Relaxed point defects in Ba3La2Ti2Nb2O15 (P-3m1)

Each is one defect in a periodic cell, named by the atoms that it adds and removes. Nearby atoms may have rearranged, and its site needn't be the most stable one. Unless it was free, the lattice is the bulk crystal's, which may come from another functional.

One interstitial Nb atom (Ba9La6Nb7O45Ti6, charge +5), loosely relaxed in r2SCAN:
73
Lattice="8.4996 4.9073 0 0 9.8145 0 0 0 11.5863" pbc="T T T"
Ba 5.659 9.817 0.005
O 4.243 12.148 0.008
O 1.478 2.372 0.086
O 1.393 7.254 0.059
O 4.286 7.288 0.062
O 6.972 7.226 0.181
O 7.188 12.109 0.243
Ti 0.069 3.273 1.06
Ti 5.677 3.334 1.089
Ti 2.793 8.177 1.058
O 1.418 4.071 2.15
O 4.342 4.27 2.131
O 7.002 4.186 2.174
O 2.703 6.607 2.246
O 4.272 8.919 2.228
O 1.472 9.046 2.182
O 7.228 9.241 2.175
O 0.018 1.738 2.27
O 5.428 11.576 2.336
La 2.7 1.763 2.431
La 5.682 6.411 2.428
La 0.168 6.689 2.419
Nb 5.69 9.854 3.088
Nb 0.011 0.069 3.575
Nb 2.838 4.975 3.553
O 2.911 3.22 4.301
O 8.478 13.048 4.334
O 1.329 5.706 4.407
O 4.278 5.844 4.4
O 7.034 5.799 4.406
O 1.49 10.67 4.425
O 5.751 8.319 4.491
O 6.965 10.673 4.538
O 4.278 10.546 4.555
Ba 5.667 3.407 4.842
Ba 2.757 8.178 4.846
Ba 0.079 3.286 4.855
Nb 5.638 9.876 5.796
Ba 2.75 1.728 6.717
Ba 5.68 6.499 6.7
Ba 0.071 6.642 6.701
O 5.549 11.391 7.043
O 2.806 6.639 7.092
O 8.406 6.624 7.114
O 4.412 8.952 7.068
O 7.058 9.186 7.097
O 1.381 4.07 7.185
O 4.316 4.114 7.183
O 1.534 9.066 7.249
O 7.088 13.805 7.195
Nb 2.839 4.995 7.976
Nb 8.496 4.981 8.008
Nb 5.688 9.823 8.504
La 0.188 3.257 9.119
La 5.66 3.474 9.085
La 2.689 8.134 9.149
O 6.979 5.664 9.335
O 1.342 5.756 9.319
O 4.205 5.929 9.324
O 4.07 10.468 9.277
O 1.303 1.051 9.366
O 2.906 3.239 9.378
O 0.131 8.17 9.44
O 5.944 8.185 9.419
O 6.918 10.99 9.361
Ti 2.816 1.689 10.474
Ti 5.679 6.494 10.527
Ti 0.031 6.592 10.494
O 8.441 9.568 11.3
O 5.647 4.721 11.367
O 2.823 9.646 11.431
Ba 0.005 0.014 11.582
Ba 2.839 4.915 11.552

One interstitial Nb atom (Ba9La6Nb7O45Ti6, charge +4, atomic moments summing to 0.9 μB), loosely relaxed in r2SCAN:
73
Lattice="8.4996 4.9073 0 0 9.8145 0 0 0 11.5863" pbc="T T T"
O 4.236 12.158 0.014
O 1.479 2.371 0.107
O 1.391 7.249 0.058
O 4.285 7.294 0.071
O 6.98 7.228 0.175
O 7.183 12.13 0.237
Ti 0.053 3.282 1.07
Ti 5.677 3.338 1.089
Ti 2.801 8.183 1.062
O 4.338 4.294 2.126
O 1.409 4.09 2.153
O 6.999 4.203 2.173
O 4.253 8.953 2.223
O 1.459 9.058 2.176
O 7.205 9.236 2.177
O 0.003 1.748 2.284
O 2.701 6.619 2.259
O 5.431 11.595 2.334
La 2.708 1.741 2.42
La 5.694 6.442 2.444
La 0.162 6.656 2.421
Nb 5.674 9.875 3.16
Nb 2.849 4.97 3.548
Nb 0.01 0.059 3.57
O 2.914 3.213 4.291
O 8.489 13.039 4.33
O 1.342 5.702 4.413
O 4.282 5.829 4.413
O 7.036 5.773 4.419
O 1.485 10.667 4.424
O 5.753 8.257 4.481
O 7.01 10.685 4.541
O 4.261 10.552 4.568
Ba 0.086 3.278 4.844
Ba 2.768 8.176 4.848
Ba 5.669 3.382 4.85
Nb 5.67 9.828 5.809
Ba 2.77 1.713 6.711
Ba 5.681 6.487 6.708
Ba 0.069 6.636 6.705
O 5.553 11.426 7.036
O 2.783 6.621 7.089
O 8.412 6.613 7.1
O 4.369 8.906 7.073
O 7.125 9.146 7.103
O 1.403 4.045 7.17
O 4.329 4.124 7.198
O 1.539 9.069 7.249
O 7.099 13.804 7.195
Nb 0.005 0.072 8.011
Nb 2.834 4.985 7.984
Nb 5.668 9.843 8.42
La 0.144 3.273 9.099
La 5.674 3.447 9.094
La 2.722 8.138 9.142
O 1.325 5.734 9.311
O 6.973 5.664 9.325
O 4.186 5.964 9.325
O 4.057 10.481 9.285
O 1.285 1.077 9.367
O 2.914 3.254 9.384
O 0.145 8.179 9.439
O 5.935 8.194 9.414
O 6.922 10.991 9.361
Ti 2.814 1.691 10.472
Ti 5.678 6.515 10.51
Ti 0.022 6.588 10.483
O 8.443 9.58 11.31
O 5.64 4.725 11.353
O 2.807 9.654 11.433
Ba 0.001 0.017 11.581
Ba 2.836 4.918 11.552
Ba 5.661 9.822 11.579

O in place of one Ba atom (Ba8La6Nb6O46Ti6, charge +2), loosely relaxed in r2SCAN:
72
Lattice="8.4996 4.9073 0 0 9.8145 0 0 0 11.5863" pbc="T T T"
O 8.49 10.11 0.172
O 5.543 5.289 0.328
O 2.959 10.199 0.345
O 8.488 13.493 0.306
Ti 0.001 3.213 1.061
Ti 5.597 3.359 1.214
Ti 2.89 8.266 1.223
O 2.561 6.586 2.073
O 5.915 11.502 2.063
O 4.102 3.815 2.2
O 8.494 6.616 2.187
O 4.382 8.69 2.219
O 1.359 4.061 2.269
O 6.965 4.18 2.32
O 7.106 8.961 2.255
O 1.524 9.093 2.332
La 2.615 1.656 2.442
La 5.876 6.554 2.448
La 0 6.393 2.512
Nb 2.787 4.864 3.562
Nb 0.007 9.765 3.562
Nb 5.717 9.767 3.559
O 4.313 5.803 4.19
O 4.175 10.699 4.163
O 1.398 0.918 4.446
O 1.379 5.767 4.436
O 7.084 5.82 4.419
O 7.11 10.677 4.444
O 8.498 13.028 4.447
O 2.815 3.293 4.544
O 5.699 8.206 4.556
Ba 2.854 8.149 4.86
Ba 5.654 13.063 4.857
Ba 0.007 3.234 4.985
Ba 5.685 6.485 6.647
Ba 2.847 11.394 6.64
Ba 0.017 6.501 6.668
O 4.311 4.021 7.095
O 4.251 8.929 7.057
O 1.508 8.983 7.149
O 7.067 13.881 7.085
O 1.375 4.036 7.187
O 2.872 6.543 7.209
O 5.65 11.456 7.218
O 0.016 1.643 7.301
O 7.184 8.964 7.257
Nb 2.874 4.815 7.991
Nb 0.016 9.689 8.043
Nb 5.652 9.73 8.004
La 2.924 8.133 9.062
La 5.647 13.067 9.071
La 0.07 3.058 9.159
O 8.483 12.883 9.189
O 2.81 3.141 9.302
O 5.627 8.044 9.306
O 4.345 5.544 9.392
O 7.032 5.56 9.422
O 1.425 5.674 9.419
O 4.1 10.421 9.373
O 1.402 10.522 9.484
O 6.991 10.65 9.468
Ti 8.487 11.286 10.269
Ti 5.77 6.417 10.415
Ti 2.756 11.32 10.434
O 3.75 7.571 11.295
O 4.715 12.47 11.28
O 1.412 2.645 11.506
O 7.104 7.532 11.47
O 1.087 7.819 11.544
O 7.381 12.746 11.529
Ba 2.875 4.902 11.571
Ba 5.614 9.784 11.578

O in place of one Ba atom (Ba8La6Nb6O46Ti6, charge -2), loosely relaxed in r2SCAN:
72
Lattice="8.4996 4.9073 0 0 9.8145 0 0 0 11.5863" pbc="T T T"
O 4.265 2.579 0.004
O 0.197 4.845 0.034
Ba 2.839 4.951 0.036
Ba 5.676 9.783 0.043
O 7.106 12.03 0.147
O 1.508 2.3 0.193
O 4.331 7.171 0.186
Ti 0.008 3.213 1.097
Ti 5.772 3.363 1.133
Ti 2.719 8.247 1.094
O 4.461 4.374 2.205
O 7.231 9.214 2.22
O 1.597 9.272 2.183
O 1.532 3.849 2.295
O 2.47 6.61 2.257
O 8.139 6.627 2.266
O 4.311 8.8 2.272
O 5.34 11.507 2.265
O 7.19 13.612 2.272
La 5.631 6.627 2.434
La 8.464 11.435 2.399
La 2.83 1.671 2.467
Nb 8.478 4.935 3.499
Nb 2.805 4.935 3.58
Nb 5.64 9.847 3.572
O 1.378 0.995 4.371
O 3.029 3.252 4.431
O 6.967 5.597 4.416
O 4.207 5.924 4.399
O 0.184 8.169 4.386
O 5.813 8.16 4.432
O 7.056 10.805 4.406
O 1.315 5.613 4.491
O 4.144 10.537 4.493
Ba 5.674 3.278 4.918
Ba 2.802 8.2 4.93
Ba 8.462 8.17 4.904
Ba 2.793 1.625 6.689
Ba 5.647 6.545 6.691
Ba 8.47 11.452 6.712
O 0.089 1.604 7.085
O 4.187 3.927 7.219
O 1.291 4.137 7.186
O 6.919 4.178 7.155
O 2.949 6.561 7.151
O 7.019 8.804 7.237
O 4.111 9.097 7.207
O 5.825 11.455 7.192
O 1.363 8.843 7.294
Nb 2.785 4.907 8.056
Nb 8.403 4.894 8.07
Nb 5.637 9.801 8.087
La 5.564 3.286 9.173
O 7.07 6.052 9.234
La 2.802 8.132 9.188
La 8.469 8.131 9.182
O 7.923 12.766 9.236
O 1.584 1.007 9.288
O 1.487 5.959 9.34
O 4.349 5.564 9.399
O 5.27 8.152 9.441
O 4.38 10.926 9.382
O 2.587 3.282 9.451
O 7.232 10.236 9.46
O 0.903 9.639 9.861
Ti 5.7 6.519 10.498
Ti 8.434 11.473 10.477
Ti 2.907 1.705 10.636
O 5.86 4.822 11.507
O 1.435 7.445 11.511
O 7.121 7.506 11.484
O 3.044 9.768 11.49

O in place of one Ba atom (Ba8La6Nb6O46Ti6, charge -4), loosely relaxed in r2SCAN:
72
Lattice="8.4996 4.9073 0 0 9.8145 0 0 0 11.5863" pbc="T T T"
Ba 2.828 4.924 0
Ba 5.654 9.836 0.009
Ba 8.492 4.931 0.126
O 0.017 5.089 0.163
O 5.653 5.126 0.346
O 2.869 10.029 0.338
Ti 5.662 3.345 1.165
Ti 2.82 8.241 1.158
Ti 8.482 8.204 1.249
O 2.961 6.472 2.087
O 5.461 11.383 2.095
O 1.437 3.997 2.192
O 8.443 6.552 2.206
O 1.357 8.625 2.167
O 7.049 8.945 2.177
O 7.099 13.529 2.22
O 4.252 3.998 2.291
O 4.225 8.873 2.304
La 2.944 1.77 2.356
La 5.522 6.667 2.385
La 8.484 11.631 2.479
Nb 2.764 4.948 3.596
Nb 5.696 9.863 3.599
Nb 8.481 5.283 3.936
O 1.926 10.487 3.947
O 6.537 5.574 3.99
O 1.332 5.956 4.299
O 7.125 10.886 4.298
O 2.868 3.288 4.438
O 5.643 8.197 4.43
O 4.103 5.854 4.522
O 4.36 10.738 4.547
O 0.008 8.4 4.567
Ba 5.626 3.317 4.91
Ba 2.848 8.234 4.903
O 8.497 6.346 5.436
Ba 2.431 1.789 6.462
Ba 6.046 6.714 6.467
Ba 8.489 11.355 6.563
O 4.268 4.053 7.137
O 1.38 4.185 7.108
O 7.028 4.224 7.093
O 4.227 9.016 7.087
O 1.459 9.086 7.137
O 7.133 9.075 7.175
O 2.819 6.677 7.254
O 5.744 11.591 7.256
O 0.002 1.779 7.927
Nb 2.841 4.939 7.98
Nb 5.642 9.86 7.983
Nb 8.482 14.633 8.117
La 2.891 8.241 9.149
O 2.722 3.051 9.197
La 5.614 3.331 9.158
O 5.682 7.953 9.185
O 8.436 12.877 9.16
La 8.496 8.456 9.312
O 1.381 5.599 9.413
O 4.214 10.429 9.429
O 4.281 5.497 9.453
O 7.102 10.489 9.455
O 6.917 5.312 9.587
O 1.575 10.204 9.597
Ti 2.789 1.64 10.428
Ti 5.685 6.551 10.427
Ti 8.495 11.498 10.495
O 1.493 7.494 11.342
O 4.308 2.597 11.353
O 4.221 7.484 11.396
O 7.15 7.459 11.413
O 7.046 12.381 11.424
O 1.377 2.517 11.469

O in place of one Ba atom (Ba8La6Nb6O46Ti6, charge +1, atomic moments summing to 0.9 μB), loosely relaxed in r2SCAN:
72
Lattice="8.4996 4.9073 0 0 9.8145 0 0 0 11.5863" pbc="T T T"
Ba 5.615 9.785 -0.001
O 8.498 10.202 0.213
O 8.494 13.56 0.25
O 5.53 5.333 0.359
O 2.977 10.232 0.369
Ti 0.001 3.177 1.075
Ti 5.602 3.348 1.231
Ti 2.889 8.253 1.24
O 2.549 6.58 2.063
O 5.923 11.492 2.059
O 4.1 3.797 2.198
O 8.489 6.602 2.174
O 4.386 8.677 2.217
O 1.367 4.05 2.271
O 6.951 4.171 2.344
O 7.102 8.95 2.252
O 1.531 9.087 2.339
La 2.606 1.648 2.449
La -0.001 6.378 2.501
La 5.885 6.549 2.459
Nb 2.788 4.858 3.561
Nb 0.002 9.745 3.566
Nb 5.712 9.762 3.562
O 4.319 5.791 4.179
O 4.171 10.692 4.159
O 1.39 0.91 4.449
O 1.383 5.755 4.441
O 7.097 5.813 4.436
O 7.113 10.66 4.446
O 2.818 3.289 4.55
O 0.002 8.106 4.453
O 5.693 8.199 4.56
Ba 2.848 8.144 4.856
Ba 5.664 13.051 4.856
Ba 0.002 3.22 4.988
Ba 2.845 11.386 6.646
Ba 0.009 6.494 6.657
Ba 5.689 6.483 6.656
O 4.241 8.95 7.043
O 4.303 4.023 7.081
O 7.057 4.088 7.08
O 1.497 8.986 7.135
O 1.366 4.054 7.179
O 2.874 6.546 7.225
O 5.656 11.458 7.235
O 0.02 1.646 7.32
O 7.184 8.96 7.252
Nb 2.872 4.806 7.995
Nb 0.013 9.68 8.046
Nb 5.652 9.718 8.003
La 2.938 8.139 9.058
La 5.638 13.065 9.067
La 0.074 3.046 9.177
O 8.463 12.869 9.159
O 2.811 3.126 9.281
O 5.583 8.031 9.28
O 4.35 5.516 9.401
O 7.029 5.556 9.441
O 1.423 5.659 9.43
O 4.111 10.419 9.386
O 1.417 10.498 9.492
O 7.006 10.612 9.477
Ti 8.488 11.293 10.266
Ti 5.765 6.421 10.426
Ti 2.751 11.32 10.436
O 3.733 7.582 11.284
O 4.749 12.493 11.265
O 7.127 7.565 11.426
O 1.409 2.657 11.49
O 1.094 7.904 11.5
O 7.388 12.818 11.508
Ba 2.876 4.893 11.577

O in place of one Ba atom (Ba8La6Nb6O46Ti6, charge -3, atomic moments summing to 0.8 μB), loosely relaxed in r2SCAN:
72
Lattice="8.4996 4.9073 0 0 9.8145 0 0 0 11.5863" pbc="T T T"
Ba 2.824 4.93 0.024
Ba 8.493 4.93 0.028
Ba 5.665 9.845 0.032
O 0.018 5.136 0.257
O 5.663 5.143 0.35
O 2.858 10.054 0.347
Ti 5.675 3.351 1.167
Ti 2.804 8.243 1.161
Ti 8.49 8.188 1.223
O 2.864 6.506 2.112
O 8.443 6.498 2.09
O 5.562 11.416 2.125
O 1.467 3.913 2.202
O 1.319 8.744 2.205
O 7.025 8.862 2.193
O 4.266 3.995 2.297
O 4.215 8.873 2.315
O 7.144 13.651 2.258
La 2.977 1.721 2.439
La 5.52 6.637 2.444
La 8.483 11.612 2.469
Nb 2.743 4.904 3.603
Nb 5.734 9.819 3.611
Nb 8.493 5.068 3.655
O 6.646 5.581 4.126
O 1.831 10.491 4.083
O 1.329 5.904 4.319
O 7.142 10.837 4.323
O 4.14 5.839 4.442
O 2.888 3.272 4.481
O 5.62 8.177 4.475
O 0.015 8.311 4.541
O 4.337 10.725 4.474
Ba 5.631 3.297 4.921
Ba 2.85 8.212 4.921
O 8.39 6.451 5.063
Ba 2.48 1.773 6.517
Ba 5.976 6.693 6.541
Ba 8.493 11.324 6.583
O 4.297 4.121 7.132
O 7.046 4.2 7.057
O 1.441 9.075 7.099
O 4.196 9.074 7.094
O 1.394 4.167 7.153
O 7.109 9.063 7.205
O 2.826 6.691 7.276
O 5.725 11.606 7.285
O 0.007 1.757 7.753
Nb 2.858 4.953 8.006
Nb 5.625 9.871 8.009
Nb 8.481 14.619 8.085
O 2.813 3.066 9.197
La 5.596 3.354 9.172
La 0 3.509 9.244
O 5.6 7.973 9.189
La 2.89 8.259 9.166
O 8.443 12.903 9.198
O 1.367 5.583 9.448
O 6.901 5.38 9.527
O 4.262 5.52 9.478
O 1.591 10.268 9.542
O 4.234 10.452 9.463
O 7.124 10.477 9.484
Ti 2.798 1.661 10.443
Ti 5.679 6.579 10.444
Ti 8.492 11.475 10.497
O 1.356 2.559 11.4
O 4.32 2.616 11.407
O 1.495 7.516 11.379
O 4.213 7.501 11.449
O 7.151 7.492 11.362
O 7.052 12.401 11.462

O in place of one La atom (Ba9La5Nb6O46Ti6, charge -1), loosely relaxed in r2SCAN:
72
Lattice="8.4996 4.9073 0 0 9.8145 0 0 0 11.5863" pbc="T T T"
Ba 2.839 4.901 0.02
Ba 8.494 4.915 0.03
O 7.017 7.416 0.028
Ba 5.66 9.814 0.022
O 1.516 2.414 0.11
O 7.131 12.26 0.098
O 0.094 5.033 0.212
O 5.721 4.987 0.23
O 2.944 9.921 0.243
Ti 0.005 3.33 1.134
Ti 2.821 8.185 1.121
Ti 5.673 13.078 1.117
O 4.216 4.004 2.243
O 2.596 6.476 2.157
O 8.274 6.517 2.196
O 5.386 11.378 2.162
O 1.42 3.839 2.319
O 4.336 8.659 2.302
O 1.43 8.946 2.259
O 7.151 9.036 2.254
La 2.849 1.696 2.431
La 0.032 6.604 2.434
La 5.731 6.584 2.414
O 7.093 13.628 2.354
Nb 2.838 4.914 3.586
Nb 5.647 9.816 3.589
Nb 8.495 14.7 3.597
O 1.446 0.929 4.346
O 1.333 5.713 4.422
O 6.986 5.69 4.403
O 4.273 5.858 4.358
O 4.145 10.597 4.416
O 7.071 10.792 4.369
O 2.881 3.275 4.529
O 5.806 8.176 4.509
O 0.096 8.179 4.555
Ba 0.018 3.261 4.75
Ba 5.658 3.285 4.909
Ba 2.843 8.174 4.907
Ba 2.793 1.644 6.705
Ba 0.001 6.632 6.744
Ba 5.71 6.554 6.703
O 0.032 1.561 6.948
O 4.405 9.002 6.966
O 1.166 4.127 7.134
O 4.154 4.054 7.057
O 7.036 4.083 7.193
O 2.919 6.585 7.231
O 7.337 9.012 7.155
O 1.488 8.952 7.277
O 5.656 11.501 7.252
O 0.01 4.001 8.012
Nb 8.491 5.011 8.043
Nb 5.588 9.823 8.146
Nb 2.902 4.928 8.151
La 2.729 8.19 9.244
La 5.755 13.126 9.181
O 2.857 3.106 9.257
O 5.504 8.008 9.253
O 4.319 5.465 9.409
O 6.998 5.576 9.417
O 1.482 5.849 9.392
O 4.159 10.41 9.357
O 8.391 12.99 9.361
O 1.498 10.418 9.481
O 7.004 10.704 9.453
Ti 8.481 11.416 10.413
Ti 2.743 1.694 10.46
Ti 5.754 6.615 10.479
O 4.385 2.544 11.371
O 4.209 7.345 11.508
O 1.494 7.52 11.462

O in place of one La atom (Ba9La5Nb6O46Ti6, charge -3), loosely relaxed in r2SCAN:
72
Lattice="8.4996 4.9073 0 0 9.8145 0 0 0 11.5863" pbc="T T T"
O 1.346 2.44 0.01
Ba 2.804 4.908 0.06
O 5.588 5.008 0.144
O 2.774 9.837 0.078
O 6.896 7.373 0.211
O 8.432 9.929 0.17
O 1.219 7.378 0.317
O 4.092 2.426 0.377
Ti 2.8 8.177 1.117
Ti 8.46 8.174 1.052
Ti 5.635 13.062 1.146
O 4.434 8.81 2.118
O 7.303 13.681 2.135
O 0.027 1.642 2.235
O 1.533 3.948 2.213
O 5.859 11.442 2.22
O 2.977 6.55 2.266
La 2.642 1.655 2.381
O 4.505 4.193 2.431
La 5.558 6.539 2.396
O 7.257 9.032 2.369
O 1.645 9.1 2.396
La 8.389 11.403 2.417
Nb 2.829 4.894 3.622
Nb 5.642 9.779 3.568
Nb 8.472 14.676 3.58
O 6.886 5.643 4.286
O 1.275 5.724 4.335
O 4.085 10.598 4.265
O 2.862 3.185 4.425
O 5.617 8.102 4.448
O 1.333 0.88 4.514
O 6.998 10.679 4.535
O 8.493 13.025 4.491
O 4.152 5.769 4.633
Ba 8.412 8.14 4.783
Ba 5.624 13.055 4.935
Ba 2.786 8.169 4.953
O 1.38 4.321 6.713
Ba 5.632 6.526 6.734
Ba 2.786 11.42 6.69
Ba 8.446 11.477 6.726
O 8.377 6.449 6.904
O 6.993 8.971 6.935
O 4.171 4.008 7.166
O 1.372 8.954 7.153
O 4.129 9.045 7.227
O 5.597 11.471 7.198
O 2.822 6.587 7.271
O 6.994 13.842 7.281
O 1.3 3.533 7.96
Nb 8.478 5.015 8.025
Nb 5.746 9.731 8.021
Nb 2.803 4.845 8.148
La 2.796 8.17 9.107
La 5.644 13.001 9.144
O 4.352 5.672 9.308
O 5.55 8.142 9.35
O 1.574 10.59 9.298
O 7.154 10.731 9.278
O 7.032 5.661 9.445
O 0.157 8.158 9.438
O 1.546 5.918 9.521
O 4.305 10.734 9.513
O 3.199 3.299 9.593
Ti 2.801 1.644 10.434
Ti 5.659 6.535 10.414
Ti 8.486 11.44 10.413
O 4.016 7.387 11.399
O 6.84 12.365 11.356
Ba 8.475 4.925 11.574
Ba 5.66 9.808 11.566

O in place of one La atom (Ba9La5Nb6O46Ti6, charge -5), loosely relaxed in r2SCAN:
72
Lattice="8.4996 4.9073 0 0 9.8145 0 0 0 11.5863" pbc="T T T"
O 7.005 7.393 0.049
O 4.029 2.558 0.135
O 4.266 7.263 0.06
O 5.696 4.971 0.15
O 1.289 7.399 0.162
O 8.422 10.084 0.168
O 1.555 1.678 0.635
Ti 0.204 3.15 0.758
Ti 5.64 3.265 1.072
Ti 2.798 8.246 1.061
O 1.485 3.891 2.095
O 8.106 6.521 2.236
La 5.719 6.65 2.237
O 4.319 8.837 2.195
O 1.615 9.198 2.245
O 5.446 11.463 2.207
O 7.243 13.51 2.164
O 4.422 4.267 2.334
La 0.027 6.408 2.336
O 2.655 6.548 2.262
O 7.154 9.151 2.261
La 2.913 11.49 2.484
Nb 8.464 4.896 3.517
Nb 5.704 9.788 3.542
Nb 2.872 4.956 3.559
O 1.251 5.605 4.344
O 1.336 0.944 4.419
O 2.897 3.228 4.406
O 6.896 5.542 4.364
O 0.14 8.143 4.428
O 5.734 8.097 4.402
O 4.155 10.538 4.432
O 7.036 10.788 4.435
O 4.135 5.867 4.565
Ba 8.476 8.165 4.802
Ba 2.808 8.225 4.895
Ba 5.653 13.074 4.881
Ba 2.77 1.674 6.736
Ba 5.652 6.575 6.707
Ba 8.48 11.44 6.687
O 8.43 6.509 6.942
O 6.974 9.031 6.925
O 1.423 4.153 6.975
O 4.284 4.165 7.07
O 1.411 8.999 7.146
O 5.615 11.521 7.095
O 2.865 6.639 7.2
O 4.12 9.069 7.158
O 7.044 13.824 7.186
Nb 2.768 4.885 7.993
Nb 8.446 5.01 8.008
Nb 5.675 9.819 7.983
La 2.75 8.311 9.101
La 5.543 13.005 9.09
O 7.159 10.722 9.229
O 3.103 3.289 9.263
O 5.46 8.158 9.323
O 1.524 10.581 9.321
O 7.024 5.641 9.374
O 4.366 5.679 9.369
O 1.539 5.917 9.401
O 0.134 8.164 9.373
O 4.349 10.807 9.37
Ti 0.009 6.48 10.341
Ti 5.669 6.589 10.366
Ti 2.524 1.862 10.514
O 1.08 3.211 10.653
O 6.793 12.323 11.342
O 2.935 9.571 11.361
Ba 5.66 9.822 11.525
Ba 8.406 14.608 11.54
Ba 2.865 5.017 11.559

O in place of one La atom (Ba9La5Nb6O46Ti6, charge -2, atomic moments summing to 0.9 μB), loosely relaxed in r2SCAN:
72
Lattice="8.4996 4.9073 0 0 9.8145 0 0 0 11.5863" pbc="T T T"
O 1.348 2.422 0.025
Ba 8.476 4.923 0.007
O 2.779 9.799 0.05
Ba 2.807 4.895 0.072
O 5.575 4.992 0.159
O 6.877 7.36 0.195
O 8.44 9.907 0.164
O 4.087 2.412 0.324
O 1.193 7.369 0.308
Ti 2.808 8.167 1.119
Ti 8.496 8.193 1.069
Ti 5.639 13.068 1.142
O 4.408 8.791 2.118
O 7.27 13.669 2.147
O 1.501 3.927 2.224
O 8.493 6.542 2.238
O 5.82 11.43 2.205
O 2.937 6.533 2.263
La 2.671 1.65 2.386
O 4.445 4.154 2.421
La 5.564 6.533 2.409
O 7.23 9.036 2.351
O 1.621 9.113 2.362
La 8.392 11.413 2.421
Nb 2.829 4.894 3.633
Nb 5.647 9.791 3.558
Nb 8.479 14.681 3.574
O 6.897 5.64 4.299
O 4.086 10.602 4.26
O 1.277 5.707 4.364
O 5.621 8.105 4.429
O 1.344 0.872 4.502
O 2.816 3.199 4.471
O 0.005 8.111 4.468
O 7.003 10.684 4.516
O 4.168 5.773 4.606
Ba 8.401 8.127 4.72
Ba 5.617 3.247 4.912
Ba 2.8 8.171 4.918
Ba 5.669 6.548 6.703
Ba 2.844 11.382 6.68
Ba 8.449 11.528 6.701
O 1.345 4.183 6.829
O 8.45 6.481 6.936
O 7.023 9.007 6.916
O 4.13 3.998 7.119
O 2.834 6.589 7.25
O 1.391 8.955 7.165
O 4.161 9.044 7.215
O 5.608 11.485 7.208
O 7.001 4.048 7.266
Nb 8.49 5.021 8.033
Nb 5.772 9.746 8.02
O 1.117 3.758 8.091
Nb 2.913 4.94 8.199
La 2.823 8.26 9.143
La 5.687 13.001 9.151
O 4.374 5.615 9.304
O 5.55 8.116 9.335
O 1.562 10.551 9.317
O 7.143 10.725 9.291
O 7.029 5.65 9.45
O 0.113 8.155 9.427
O 3.159 3.249 9.521
O 1.561 5.951 9.523
O 4.282 10.684 9.491
Ti 2.815 1.637 10.447
Ti 8.497 11.462 10.425
Ti 5.722 6.576 10.459
O 4.014 7.357 11.387
O 6.844 12.358 11.366
Ba 5.672 9.812 11.575

O in place of one La atom (Ba9La5Nb6O46Ti6, charge -4, atomic moments summing to 0.9 μB), loosely relaxed in r2SCAN:
72
Lattice="8.4996 4.9073 0 0 9.8145 0 0 0 11.5863" pbc="T T T"
O 4.22 7.24 0.046
O 4.065 2.536 0.141
O 5.689 4.955 0.114
O 6.945 7.398 0.094
O 1.275 7.404 0.152
O 8.421 10.061 0.177
O 1.562 1.763 0.519
Ti 0.074 3.213 0.924
Ti 2.8 8.231 1.05
Ti 5.659 3.275 1.064
O 1.488 3.874 2.142
O 8.129 6.574 2.245
O 4.335 8.828 2.179
O 1.62 9.249 2.207
O 7.203 9.155 2.246
O 5.469 11.472 2.216
O 7.252 13.554 2.154
O 4.422 4.286 2.316
O 2.644 6.564 2.262
La 5.676 6.61 2.266
La 0.033 6.451 2.35
La 2.909 1.682 2.453
Nb 8.479 4.905 3.509
Nb 5.702 9.794 3.536
Nb 2.866 4.953 3.568
O 1.356 0.95 4.404
O 2.926 3.225 4.398
O 6.912 5.547 4.355
O 1.265 5.62 4.358
O 0.156 8.145 4.398
O 5.746 8.098 4.381
O 4.164 10.534 4.42
O 7.043 10.782 4.429
O 4.155 5.874 4.541
Ba 8.478 8.173 4.797
Ba 2.819 8.222 4.898
Ba 5.663 13.073 4.885
Ba 2.786 1.67 6.71
Ba 5.651 6.563 6.692
Ba 8.479 11.45 6.676
O 8.433 6.516 6.93
O 6.964 9.023 6.915
O 1.414 4.145 6.979
O 4.278 4.153 7.081
O 1.395 8.981 7.13
O 5.599 11.517 7.141
O 2.854 6.628 7.194
O 4.112 9.084 7.195
O 7.039 13.834 7.181
Nb 2.76 4.88 7.994
Nb 8.457 5.021 7.993
Nb 5.706 9.802 7.993
La 5.579 3.25 9.074
La 2.75 8.269 9.089
O 3.077 3.271 9.279
O 5.446 8.169 9.336
O 1.536 10.57 9.296
O 7.125 10.708 9.257
O 7.011 5.649 9.362
O 4.347 5.67 9.369
O 1.513 5.881 9.404
O 0.107 8.148 9.364
O 4.292 10.825 9.434
Ti 2.722 1.743 10.41
Ti 5.651 6.584 10.372
Ti 8.498 11.4 10.352
O 1.015 3.13 10.791
O 2.943 9.578 11.353
O 6.826 12.319 11.362
Ba 5.665 9.823 11.534
Ba 8.426 14.658 11.517
Ba 2.837 4.966 11.568
